Relaxed structures: R-3c AlF3(10-14) on I41/amd CaCrO4(101)

2 cells of AlF3(10-14) on 2 of CaCrO4(101), with [20-2-1] along [010]; the film is strained by +4.2% and −0.4% in the plane and −0.1% along its normal. The learned potential PET-MAD placed the film on the substrate, for up to three pairs of terminations. DFT then relaxed up to 6 Å on each side of the interface, with the rest of the substrate held and the rest of the film rigid, and the same atoms of each slab alone.

The interface (32 Al, 16 Ca, 16 Cr, 96 F and 64 O atoms), relaxed in r2SCAN+rVV10:
224
Lattice="-4.3511 5.7582 0 -7.6205 -5.7582 0 0 0 53.76" pbc="T T F"
O -7.112 -0.846 6.787
O -1.126 -0.846 6.787
Cr -6.838 -0.643 8.321
Cr -0.852 -0.643 8.321
O -7.182 -5.421 8.514
O -5.548 0.337 8.514
O -6.584 -2.123 9.088
O -8.195 -0.001 9.09
O -2.209 -0.001 9.09
O -4.95 3.635 9.088
Ca -9.92 1.549 9.494
Ca -3.934 1.549 9.494
Ca -8.356 -1.79 10.714
Ca -2.37 -1.79 10.714
O -7.362 -3.927 11.115
O -10.138 -0.254 11.117
O -4.152 -0.254 11.117
O -5.727 1.831 11.115
O -4.326 -3.268 11.383
O -2.691 2.49 11.383
O -6.759 -0.587 11.796
O -5.124 5.171 11.796
Cr -11.439 0.401 11.86
Cr -5.453 0.401 11.86
Cr -4.09 -3.091 13.007
Cr -2.456 2.668 13.007
O -8.774 -2.105 13.124
O -2.788 -2.105 13.124
O -6.806 -5.142 13.45
O -5.171 0.616 13.45
O -5.392 -2.433 13.774
O -8.164 1.236 13.774
O -2.178 1.236 13.774
O -3.757 3.325 13.774
Ca -7.067 -0.817 14.193
Ca -1.082 -0.817 14.193
Ca -5.709 -4.314 15.375
Ca -4.075 1.444 15.375
O -7.385 -2.699 15.794
O -8.964 -0.609 15.794
O -2.978 -0.609 15.794
O -5.75 3.06 15.794
O -7.606 -5.747 16.118
O -5.971 0.011 16.118
O -4.033 -3.048 16.462
O -2.399 2.711 16.462
Cr -8.702 -2.053 16.557
Cr -2.716 -2.053 16.557
Cr -7.344 -5.549 17.739
Cr -5.709 0.209 17.739
O -6.027 -4.554 17.834
O -4.392 1.204 17.834
O -8.44 -1.855 18.178
O -2.455 -1.855 18.178
O -5.447 -1.234 18.502
O -7.026 0.855 18.502
O -1.04 0.855 18.502
O -3.813 4.524 18.502
Ca -4.351 -3.288 18.921
Ca -2.716 2.47 18.921
Ca -7.344 -1.026 20.103
Ca -1.358 -1.026 20.103
O -6.248 -3.08 20.522
O -9.02 0.589 20.522
O -3.034 0.589 20.522
O -4.613 2.679 20.522
O -9.241 -2.459 20.846
O -3.255 -2.459 20.846
O -11.619 0.258 21.179
O -5.643 0.265 21.167
Cr -5.969 -4.509 21.278
Cr -4.337 1.245 21.272
Cr -8.934 -2.259 22.441
Cr -2.976 -2.222 22.445
O -7.608 -1.3 22.472
O -1.688 -1.212 22.479
O -5.728 -4.311 22.895
O -4.087 1.42 22.889
O -8.662 -3.679 23.213
O -10.201 -1.587 23.239
O -4.265 -1.57 23.218
O -7.026 2.135 23.245
Ca -11.915 0.02 23.626
Ca -5.952 0.045 23.605
O -8.137 0.051 24.768
Ca -2.983 2.231 24.809
O -4.878 3.685 24.799
Ca -4.646 -3.483 24.852
O -6.383 -1.882 24.998
O -1.907 0.134 25.037
Cr -7.659 -1.176 25.733
Cr -5.927 4.473 25.774
F -6.794 -4.995 26.101
O -8.847 -2.28 26.093
O -2.959 -2.134 26.124
F -5.036 0.576 26.087
F -3.261 2.431 26.942
F -8.864 1.95 27.01
O -7.149 -0.495 27.082
O -5.138 4.781 27.133
Al -7.231 -5.451 27.816
F -8.596 -4.218 27.819
Al -9.538 -2.629 27.843
F -4.772 -1.361 27.802
F -10.244 -0.929 27.799
Al -5.586 0.293 27.786
F -6.416 1.917 27.832
Al -7.85 3.063 27.909
F -6.289 -4.37 28.863
F -2.522 -1.544 28.897
F -4.343 0.879 28.925
F -8.227 -2.004 28.95
F -6.505 -0.144 29.29
F -2.804 2.773 29.296
F -4.604 5.332 29.417
F -8.421 2.389 29.453
F -8.942 0.062 30.317
F -5.14 2.944 30.323
Al -5.405 -4.048 30.421
F -6.204 -2.397 30.444
Al -7.529 -1.126 30.37
Al -1.575 -1.148 30.399
F -2.394 0.494 30.445
Al -3.737 1.749 30.391
F -6.733 -4.69 31.425
F -2.903 -1.798 31.438
F -6.775 -0.102 31.601
F -2.967 2.772 31.61
F -8.331 -2.022 31.728
F -4.52 0.846 31.73
F -8.857 2.078 31.944
F -5.034 4.96 31.93
Al -7.359 -5.424 32.954
F -8.771 -4.229 32.953
Al -9.532 -2.545 32.952
Al -3.549 -2.545 32.954
F -4.961 -1.35 32.953
F -10.298 -0.862 32.953
Al -5.721 0.334 32.952
F -6.488 2.017 32.953
F -6.412 -4.259 33.928
F -2.602 -1.379 33.928
F -7.105 -0.247 33.934
F -3.295 2.632 33.934
F -8.667 -2.153 34.471
F -4.857 0.726 34.471
F -8.504 2.483 34.472
F -4.694 5.362 34.472
Al -5.541 -3.866 35.444
F -6.307 -2.183 35.444
Al -7.719 -0.987 35.445
Al -1.73 -0.987 35.444
F -9.131 0.209 35.444
F -2.497 0.696 35.444
Al -3.909 1.893 35.445
F -5.321 3.088 35.444
F -6.924 -4.447 36.425
F -3.114 -1.568 36.425
F -6.772 0.179 36.419
F -2.962 3.058 36.419
F -4.676 -3.474 36.962
F -8.324 -1.717 36.964
F -0.865 -0.595 36.962
F -4.513 1.162 36.964
Al -7.538 -5.187 37.937
F -8.951 -3.991 37.935
Al -9.711 -2.307 37.935
Al -3.728 -2.308 37.937
F -5.14 -1.112 37.935
F -10.478 -0.625 37.935
Al -5.901 0.572 37.935
F -6.667 2.254 37.935
F -6.591 -4.021 38.911
F -2.781 -1.142 38.911
F -7.284 -0.01 38.917
F -3.474 2.869 38.917
F -4.333 -3.038 39.455
F -8.846 -1.916 39.453
F -0.522 -0.159 39.455
F -5.036 0.964 39.453
Al -5.72 -3.628 40.426
F -6.487 -1.946 40.427
Al -7.898 -0.749 40.428
Al -1.91 -0.749 40.426
F -9.311 0.446 40.426
F -2.676 0.933 40.427
Al -4.088 2.13 40.428
F -5.5 3.325 40.426
F -7.101 -4.239 41.398
F -3.29 -1.36 41.398
F -6.938 0.41 41.404
F -3.128 3.289 41.404
F -4.867 -3.247 41.965
F -8.498 -1.468 41.963
F -1.057 -0.368 41.965
F -4.688 1.411 41.963
Al -7.714 -4.968 42.926
F -9.097 -3.748 42.911
Al -9.871 -2.078 42.927
Al -3.904 -2.089 42.926
F -5.287 -0.869 42.911
F -10.67 -0.413 42.922
Al -6.061 0.801 42.927
F -6.86 2.466 42.922
F -6.772 -3.806 43.875
F -2.962 -0.927 43.875
F -7.423 0.212 43.893
F -3.612 3.091 43.893
F -4.483 -2.752 44.511
F -9.068 -1.709 44.509
F -0.673 0.127 44.511
F -5.258 1.17 44.509
F -9.405 0.698 45.242
F -5.595 3.578 45.242
F -6.679 -1.769 45.254
F -2.868 1.111 45.254
Al -5.89 -3.433 45.357
Al -2.079 -0.554 45.357
Al -8.042 -0.545 45.367
Al -4.232 2.334 45.367
F -6.473 -3.709 46.872
F -2.663 -0.83 46.872
F -7.734 -0.162 46.934
F -3.923 2.717 46.934

The strained slab of R-3c AlF3(10-14) alone (32 Al and 96 F atoms), relaxed in r2SCAN+rVV10:
128
Lattice="-4.3511 5.7582 0 -7.6205 -5.7582 0 0 0 33.6" pbc="T T F"
F -4.895 0.443 6.699
F -4.448 5.303 6.716
F -8.582 -2.358 6.763
F -8.34 2.348 6.774
Al -9.324 -2.723 8.178
Al -11.569 0.107 8.17
Al -5.542 0.142 8.168
Al -7.78 2.968 8.179
F -8.554 -4.392 8.259
F -4.746 -1.518 8.264
F -10.185 -1.104 8.269
F -6.381 1.774 8.251
F -6.177 -4.477 9.014
F -2.372 -1.608 9.003
F -6.953 -0.54 9.012
F -3.13 2.349 9.004
F -8.481 -2.365 9.679
F -4.674 0.529 9.651
F -8.354 2.25 9.678
F -4.551 5.138 9.655
F -6.158 -2.43 10.612
Al -7.531 -1.2 10.604
F -8.927 0 10.617
F -2.35 0.446 10.606
Al -9.734 1.657 10.604
Al -3.719 1.681 10.592
F -5.111 2.882 10.611
Al -5.925 4.536 10.592
F -6.759 -4.708 11.556
F -2.943 -1.829 11.556
F -6.571 -0.044 11.554
F -2.76 2.833 11.554
F -8.144 -1.929 12.133
F -4.338 0.95 12.121
F -8.872 2.05 12.137
F -5.056 4.933 12.124
Al -7.356 -5.423 13.089
F -8.769 -4.228 13.088
Al -9.529 -2.544 13.087
Al -3.546 -2.544 13.089
F -4.958 -1.349 13.088
F -10.296 -0.862 13.088
Al -5.719 0.335 13.087
F -6.485 2.018 13.088
F -6.409 -4.258 14.063
F -2.599 -1.379 14.063
F -7.103 -0.247 14.069
F -3.292 2.632 14.069
F -8.664 -2.152 14.606
F -4.854 0.727 14.606
F -8.502 2.483 14.607
F -4.692 5.362 14.607
Al -5.538 -3.865 15.578
F -6.305 -2.183 15.579
Al -7.717 -0.986 15.58
Al -1.728 -0.986 15.578
F -9.129 0.209 15.579
F -2.494 0.697 15.579
Al -3.906 1.893 15.58
F -5.318 3.088 15.579
F -6.922 -4.447 16.56
F -3.112 -1.568 16.56
F -6.77 0.179 16.554
F -2.959 3.058 16.554
F -4.673 -3.473 17.097
F -8.321 -1.717 17.098
F -0.863 -0.594 17.097
F -4.511 1.162 17.098
Al -7.536 -5.186 18.071
F -8.948 -3.991 18.07
Al -9.708 -2.307 18.069
Al -3.725 -2.307 18.071
F -5.138 -1.112 18.07
F -10.475 -0.624 18.07
Al -5.898 0.572 18.069
F -6.665 2.255 18.07
F -6.589 -4.021 19.045
F -2.779 -1.142 19.045
F -7.282 -0.01 19.051
F -3.472 2.869 19.051
F -4.33 -3.038 19.589
F -8.843 -1.915 19.588
F -0.52 -0.159 19.589
F -5.033 0.964 19.588
Al -5.717 -3.628 20.561
F -6.484 -1.945 20.561
Al -7.896 -0.749 20.562
Al -1.907 -0.749 20.561
F -9.308 0.446 20.561
F -2.674 0.934 20.561
Al -4.086 2.13 20.562
F -5.498 3.325 20.561
F -7.098 -4.238 21.532
F -3.288 -1.359 21.532
F -6.935 0.41 21.539
F -3.125 3.29 21.539
F -4.864 -3.247 22.1
F -8.496 -1.467 22.098
F -1.054 -0.367 22.1
F -4.686 1.412 22.098
F -9.095 -3.747 23.046
F -5.284 -0.868 23.046
Al -7.711 -4.968 23.06
Al -9.869 -2.078 23.062
Al -3.901 -2.089 23.06
F -10.668 -0.412 23.056
Al -6.059 0.801 23.062
F -6.857 2.467 23.056
F -6.769 -3.806 24.01
F -2.959 -0.927 24.01
F -7.42 0.212 24.027
F -3.61 3.092 24.027
F -4.48 -2.752 24.645
F -9.066 -1.709 24.643
F -0.67 0.127 24.645
F -5.255 1.17 24.643
F -6.676 -1.768 25.388
F -9.403 0.699 25.376
F -2.866 1.111 25.388
F -5.592 3.578 25.376
Al -5.887 -3.432 25.492
Al -2.077 -0.553 25.492
Al -8.039 -0.545 25.502
Al -4.229 2.335 25.502
F -6.47 -3.708 27.007
F -2.66 -0.829 27.007
F -7.731 -0.161 27.069
F -3.921 2.718 27.069

The interface (32 Al, 16 Ca, 16 Cr, 96 F and 64 O atoms), relaxed in r2SCAN+rVV10:
224
Lattice="-4.3511 5.7582 0 -7.6205 -5.7582 0 0 0 53.76" pbc="T T F"
O -7.112 -0.846 6.752
O -1.126 -0.846 6.752
Cr -6.838 -0.643 8.285
Cr -0.852 -0.643 8.285
O -7.182 -5.421 8.478
O -5.548 0.337 8.478
O -6.584 -2.123 9.052
O -8.195 -0.001 9.054
O -2.209 -0.001 9.054
O -4.95 3.635 9.052
Ca -9.92 1.549 9.459
Ca -3.934 1.549 9.459
Ca -8.356 -1.79 10.679
Ca -2.37 -1.79 10.679
O -7.362 -3.927 11.08
O -10.138 -0.254 11.082
O -4.152 -0.254 11.082
O -5.727 1.831 11.08
O -4.326 -3.268 11.348
O -2.691 2.49 11.348
O -6.759 -0.587 11.761
Cr -11.439 0.401 11.825
Cr -5.453 0.401 11.825
O -5.124 5.171 11.761
Cr -4.09 -3.091 12.971
Cr -2.456 2.668 12.971
O -8.774 -2.105 13.088
O -2.788 -2.105 13.088
O -6.806 -5.142 13.415
O -5.171 0.616 13.415
O -5.392 -2.433 13.739
O -8.164 1.236 13.739
O -2.178 1.236 13.739
O -3.757 3.325 13.739
Ca -7.067 -0.817 14.158
Ca -1.082 -0.817 14.158
Ca -5.709 -4.314 15.34
Ca -4.075 1.444 15.34
O -7.385 -2.699 15.759
O -8.964 -0.609 15.759
O -2.978 -0.609 15.759
O -5.75 3.06 15.759
O -7.606 -5.747 16.083
O -5.971 0.011 16.083
O -4.033 -3.048 16.427
O -2.399 2.711 16.427
Cr -8.702 -2.053 16.522
Cr -2.716 -2.053 16.522
Cr -7.344 -5.549 17.703
Cr -5.709 0.209 17.703
O -6.027 -4.554 17.798
O -4.392 1.204 17.798
O -8.44 -1.855 18.142
O -2.455 -1.855 18.142
O -5.447 -1.234 18.466
O -7.026 0.855 18.466
O -1.04 0.855 18.466
O -3.813 4.524 18.466
Ca -4.351 -3.288 18.885
Ca -2.716 2.47 18.885
Ca -7.344 -1.026 20.067
Ca -1.358 -1.026 20.067
O -6.248 -3.08 20.486
O -9.02 0.589 20.486
O -3.034 0.589 20.486
O -4.613 2.679 20.486
O -9.241 -2.459 20.81
O -3.255 -2.459 20.81
O -7.279 -5.492 21.132
O -5.633 0.258 21.142
Cr -10.323 1.244 21.235
Cr -4.335 1.249 21.242
Cr -8.962 -2.22 22.409
O -7.674 -1.211 22.444
Cr -7.298 3.501 22.405
O -5.974 4.462 22.437
O -10.072 1.421 22.852
O -4.092 1.447 22.858
O -8.663 -3.622 23.209
O -10.252 -1.571 23.184
O -4.216 -1.587 23.205
O -7.03 2.079 23.177
Ca -7.587 -5.711 23.566
Ca -5.929 0.022 23.587
O -2.152 0.051 24.73
O -6.512 -2.068 24.765
Ca -8.969 2.232 24.773
Ca -3.013 2.275 24.817
O -7.893 0.134 24.997
O -4.748 3.88 24.962
Cr -7.559 -1.282 25.741
Cr -1.672 -1.173 25.698
O -8.943 -2.131 26.09
F -11.019 0.587 26.052
F -5.165 0.766 26.064
O -7.211 3.48 26.059
F -4.897 -3.328 26.907
O -1.162 -0.495 27.044
F -2.876 1.949 26.974
O -6.768 -0.976 27.097
Al -11.572 0.295 27.749
F -8.049 -3.837 27.8
Al -3.555 -2.625 27.808
F -10.759 -1.36 27.768
F -4.261 -0.924 27.765
Al -5.596 0.313 27.78
F -6.965 1.544 27.786
Al -9.486 -2.695 27.872
F -4.65 1.394 28.826
F -8.503 -1.551 28.862
F -10.331 0.889 28.89
F -6.591 3.755 28.919
F -4.442 -2.984 29.263
F -0.523 -0.137 29.253
F -6.244 -0.421 29.382
F -2.428 2.393 29.425
F -6.778 -2.816 30.278
Al -1.543 -1.119 30.335
F -2.957 0.068 30.278
Al -5.373 -4.006 30.358
Al -7.562 -1.146 30.364
F -8.38 0.498 30.423
Al -3.77 1.715 30.383
F -4.576 3.362 30.422
F -8.894 -1.796 31.403
F -5.093 1.077 31.398
F -4.601 -2.986 31.579
F -0.789 -0.097 31.571
F -10.501 0.862 31.707
F -6.689 3.75 31.704
F -6.667 -0.795 31.897
F -2.863 2.084 31.902
Al -7.356 -5.418 32.92
F -8.121 -3.733 32.919
Al -9.533 -2.542 32.918
Al -3.546 -2.539 32.92
F -10.942 -1.345 32.919
F -4.31 -0.854 32.919
Al -5.723 0.337 32.918
F -7.132 1.534 32.919
F -4.926 -3.132 33.894
F -8.595 -1.37 33.9
F -1.116 -0.253 33.894
F -4.785 1.509 33.9
F -6.336 -0.388 34.437
F -10.84 0.722 34.438
F -2.526 2.491 34.437
F -7.029 3.601 34.438
Al -5.542 -3.863 35.41
F -6.951 -2.666 35.41
Al -7.716 -0.981 35.411
Al -1.732 -0.984 35.41
F -3.141 0.213 35.41
F -8.481 0.704 35.41
Al -3.906 1.898 35.411
F -4.67 3.583 35.41
F -4.604 -2.691 36.391
F -9.096 -1.574 36.385
F -0.794 0.188 36.391
F -5.286 1.305 36.385
F -6.155 -4.588 36.928
F -2.345 -1.709 36.928
F -6.849 -0.599 36.929
F -3.038 2.28 36.929
Al -7.536 -5.181 37.902
F -8.3 -3.496 37.901
Al -9.712 -2.305 37.901
Al -3.725 -2.302 37.902
F -11.121 -1.108 37.901
F -4.49 -0.617 37.901
Al -5.902 0.574 37.901
F -7.311 1.771 37.901
F -5.105 -2.895 38.877
F -8.774 -1.133 38.883
F -1.295 -0.016 38.877
F -4.964 1.746 38.883
F -6.668 -4.799 39.421
F -2.858 -1.92 39.421
F -6.515 -0.151 39.419
F -2.705 2.728 39.419
Al -5.721 -3.626 40.392
F -7.13 -2.429 40.393
Al -7.896 -0.744 40.394
Al -1.911 -0.747 40.392
F -3.32 0.45 40.393
F -8.66 0.941 40.392
Al -4.085 2.135 40.394
F -4.85 3.82 40.392
F -4.747 -2.472 41.357
F -9.267 -1.349 41.379
F -0.937 0.407 41.357
F -5.456 1.53 41.379
F -6.31 -4.348 41.937
F -2.5 -1.469 41.937
F -7.045 -0.363 41.933
F -3.234 2.516 41.933
Al -7.697 -4.952 42.879
F -8.48 -3.284 42.857
Al -9.885 -2.093 42.893
Al -3.886 -2.073 42.879
F -11.268 -0.863 42.877
F -4.67 -0.405 42.857
Al -6.074 0.786 42.893
F -7.458 2.016 42.877
F -5.266 -2.672 43.817
F -1.456 0.207 43.817
F -8.94 -0.961 43.888
F -5.13 1.918 43.888
F -6.917 -4.575 44.467
F -3.107 -1.696 44.467
F -6.663 0.11 44.47
F -2.853 2.989 44.47
F -7.287 -2.222 45.238
F -3.477 0.657 45.238
F -8.931 1.057 45.227
F -5.121 3.936 45.227
Al -5.871 -3.396 45.31
Al -2.061 -0.516 45.31
Al -8.036 -0.557 45.352
Al -4.226 2.322 45.352
F -5.283 -2.771 46.715
F -1.473 0.108 46.715
F -8.294 -0.634 46.967
F -4.484 2.245 46.967

The strained slab of R-3c AlF3(10-14) alone (32 Al and 96 F atoms), relaxed in r2SCAN+rVV10:
128
Lattice="-4.3511 5.7582 0 -7.6205 -5.7582 0 0 0 34.56" pbc="T T F"
F -5.962 -0.335 7.095
F -10.922 0.423 7.121
F -2.395 2.325 7.238
F -6.874 3.453 7.257
Al -9.426 -2.793 8.63
Al -11.54 0.14 8.61
Al -5.564 0.138 8.61
Al -7.673 3.051 8.636
F -8.025 -3.983 8.697
F -10.734 -1.516 8.719
F -4.201 -1.102 8.726
F -6.927 1.371 8.7
F -8.359 -1.607 9.442
F -4.756 -3.402 9.453
F -0.973 -0.539 9.466
F -4.54 1.305 9.471
F -6.193 -0.612 10.08
F -10.653 0.541 10.084
F -2.365 2.259 10.141
F -6.847 3.387 10.15
F -6.741 -2.868 11.047
Al -7.558 -1.216 11.033
F -8.336 0.451 11.047
Al -9.701 1.687 11.038
F -2.948 -0.001 11.065
Al -3.746 1.661 11.061
F -4.518 3.334 11.072
Al -5.895 4.563 11.059
F -4.39 -2.917 12.002
F -8.922 -1.828 12.007
F -0.58 -0.037 12.004
F -5.123 1.051 12.005
F -6.679 -0.825 12.564
F -10.325 0.955 12.569
F -2.885 2.048 12.594
F -6.506 3.83 12.588
Al -7.352 -5.419 13.539
F -8.117 -3.735 13.537
Al -9.529 -2.543 13.537
Al -3.542 -2.54 13.539
F -10.938 -1.346 13.538
F -4.306 -0.855 13.537
Al -5.719 0.336 13.537
F -7.128 1.533 13.538
F -4.922 -3.133 14.513
F -8.591 -1.371 14.519
F -1.112 -0.254 14.513
F -4.781 1.508 14.519
F -6.332 -0.389 15.056
F -10.836 0.721 15.057
F -2.522 2.49 15.056
F -7.025 3.6 15.057
Al -5.538 -3.864 16.028
F -6.947 -2.667 16.029
Al -7.712 -0.982 16.03
Al -1.728 -0.985 16.028
F -3.137 0.212 16.029
F -8.476 0.703 16.029
Al -3.902 1.897 16.03
F -4.666 3.582 16.029
F -4.6 -2.692 17.01
F -9.092 -1.575 17.004
F -0.79 0.187 17.01
F -5.282 1.304 17.004
F -6.151 -4.589 17.547
F -2.341 -1.71 17.547
F -6.845 -0.6 17.548
F -3.034 2.279 17.548
Al -7.532 -5.182 18.521
F -8.296 -3.497 18.52
Al -9.708 -2.306 18.519
Al -3.721 -2.303 18.521
F -11.117 -1.109 18.52
F -4.486 -0.618 18.52
Al -5.898 0.573 18.519
F -7.307 1.77 18.52
F -5.101 -2.896 19.495
F -8.77 -1.134 19.501
F -1.291 -0.017 19.495
F -4.96 1.745 19.501
F -6.664 -4.8 20.039
F -2.854 -1.921 20.039
F -6.511 -0.152 20.038
F -2.701 2.727 20.038
Al -5.717 -3.627 21.01
F -7.126 -2.43 21.011
Al -7.892 -0.745 21.012
Al -1.907 -0.748 21.01
F -3.316 0.449 21.011
F -8.656 0.94 21.011
Al -4.082 2.134 21.012
F -4.846 3.819 21.011
F -4.743 -2.473 21.976
F -9.263 -1.35 21.997
F -0.933 0.406 21.976
F -5.452 1.529 21.997
F -6.306 -4.349 22.555
F -2.496 -1.47 22.555
F -7.041 -0.364 22.551
F -3.23 2.515 22.551
Al -7.693 -4.953 23.498
F -8.476 -3.285 23.476
Al -9.881 -2.094 23.512
Al -3.882 -2.074 23.498
F -11.264 -0.864 23.496
F -4.666 -0.406 23.476
Al -6.07 0.785 23.512
F -7.454 2.015 23.496
F -5.262 -2.673 24.435
F -1.452 0.206 24.435
F -8.936 -0.962 24.507
F -5.126 1.917 24.507
F -6.913 -4.577 25.086
F -3.103 -1.697 25.086
F -6.659 0.109 25.089
F -2.849 2.988 25.089
F -8.927 1.056 25.845
F -5.117 3.935 25.845
Al -5.867 -3.397 25.928
F -7.283 -2.223 25.857
Al -2.057 -0.517 25.928
F -3.473 0.656 25.857
Al -8.032 -0.558 25.97
Al -4.222 2.321 25.97
F -5.279 -2.772 27.334
F -1.469 0.107 27.334
F -8.29 -0.635 27.585
F -4.48 2.244 27.585

The strained slab of R-3c AlF3(10-14) alone (32 Al and 96 F atoms), relaxed in r2SCAN+rVV10:
128
Lattice="-4.3511 5.7582 0 -7.6205 -5.7582 0 0 0 33.6" pbc="T T F"
F -6.023 4.146 6.749
F -6.367 -0.632 6.753
F -9.9 1.202 6.796
F -2.502 2.282 6.782
Al -7.078 -0.974 8.188
Al -9.332 1.841 8.194
Al -3.252 1.913 8.191
Al -5.507 4.734 8.187
F -6.296 -2.638 8.267
F -2.485 0.242 8.267
F -7.93 0.652 8.264
F -4.12 3.528 8.277
F -3.923 -2.733 9.018
F -8.494 -1.663 9.025
F -0.113 0.15 9.029
F -4.676 1.22 9.02
F -6.223 -0.596 9.677
F -9.905 1.133 9.696
F -2.41 2.272 9.691
F -6.105 4.011 9.675
Al -6.934 -5.228 10.617
F -7.705 -3.555 10.625
Al -9.077 -2.324 10.615
Al -3.128 -2.347 10.609
F -10.476 -1.127 10.624
F -3.894 -0.673 10.615
Al -5.266 0.559 10.61
F -6.663 1.758 10.624
F -4.499 -2.958 11.565
F -8.118 -1.166 11.566
F -0.694 -0.073 11.563
F -4.305 1.712 11.565
F -5.886 -0.168 12.14
F -10.417 0.927 12.147
F -2.072 2.706 12.146
F -6.604 3.809 12.137
Al -5.096 -3.665 13.101
F -6.508 -2.47 13.1
Al -7.269 -0.786 13.099
Al -1.286 -0.786 13.101
F -2.698 0.409 13.1
F -8.036 0.896 13.1
Al -3.459 2.093 13.099
F -4.225 3.775 13.1
F -4.149 -2.5 14.075
F -8.653 -1.368 14.081
F -0.339 0.379 14.075
F -4.842 1.511 14.081
F -6.404 -0.394 14.618
F -10.052 1.362 14.619
F -2.594 2.485 14.618
F -6.242 4.241 14.619
Al -7.088 -4.986 15.591
F -7.855 -3.304 15.591
Al -9.267 -2.107 15.592
Al -3.278 -2.107 15.591
F -10.679 -0.912 15.591
F -4.045 -0.424 15.591
Al -5.456 0.772 15.592
F -6.869 1.967 15.591
F -4.662 -2.689 16.572
F -8.32 -0.942 16.566
F -0.851 0.19 16.572
F -4.509 1.937 16.566
F -6.223 -4.594 17.109
F -2.413 -1.715 17.109
F -6.061 0.041 17.11
F -2.251 2.921 17.11
Al -5.276 -3.428 18.084
F -6.688 -2.233 18.082
Al -7.448 -0.549 18.082
Al -1.465 -0.549 18.084
F -2.878 0.646 18.082
F -8.215 1.134 18.082
Al -3.638 2.33 18.082
F -4.405 4.013 18.082
F -4.329 -2.263 19.058
F -8.832 -1.131 19.064
F -0.518 0.616 19.058
F -5.022 1.748 19.064
F -5.88 -4.159 19.602
F -2.07 -1.28 19.602
F -6.583 -0.157 19.6
F -2.773 2.722 19.6
Al -7.267 -4.749 20.573
F -8.034 -3.066 20.574
Al -9.446 -1.87 20.575
Al -3.457 -1.87 20.573
F -10.858 -0.675 20.573
F -4.224 -0.187 20.574
Al -5.636 1.009 20.575
F -7.048 2.204 20.573
F -4.84 -2.483 21.544
F -1.03 0.396 21.544
F -8.48 -0.711 21.551
F -4.67 2.168 21.551
F -6.418 -4.369 22.112
F -2.608 -1.489 22.112
F -6.232 0.294 22.113
F -2.422 3.173 22.113
Al -5.457 -3.215 23.072
F -6.832 -1.987 23.064
Al -7.603 -0.315 23.076
Al -1.647 -0.336 23.072
F -3.022 0.892 23.064
F -8.41 1.344 23.064
Al -3.793 2.564 23.076
F -4.6 4.223 23.064
F -4.509 -2.059 24.013
F -8.969 -0.908 24.029
F -0.699 0.82 24.013
F -5.159 1.971 24.029
F -6.044 -3.881 24.657
F -2.234 -1.002 24.657
F -6.799 0.07 24.659
F -2.989 2.949 24.659
F -8.231 -2.898 25.414
F -10.948 -0.427 25.419
F -4.42 -0.019 25.414
F -7.138 2.452 25.419
Al -7.455 -4.567 25.507
Al -3.645 -1.688 25.507
Al -9.567 -1.647 25.517
Al -5.757 1.232 25.517
F -8.145 -4.896 26.965
F -4.335 -2.017 26.965
F -9.111 -1.13 27.011
F -5.301 1.75 27.011
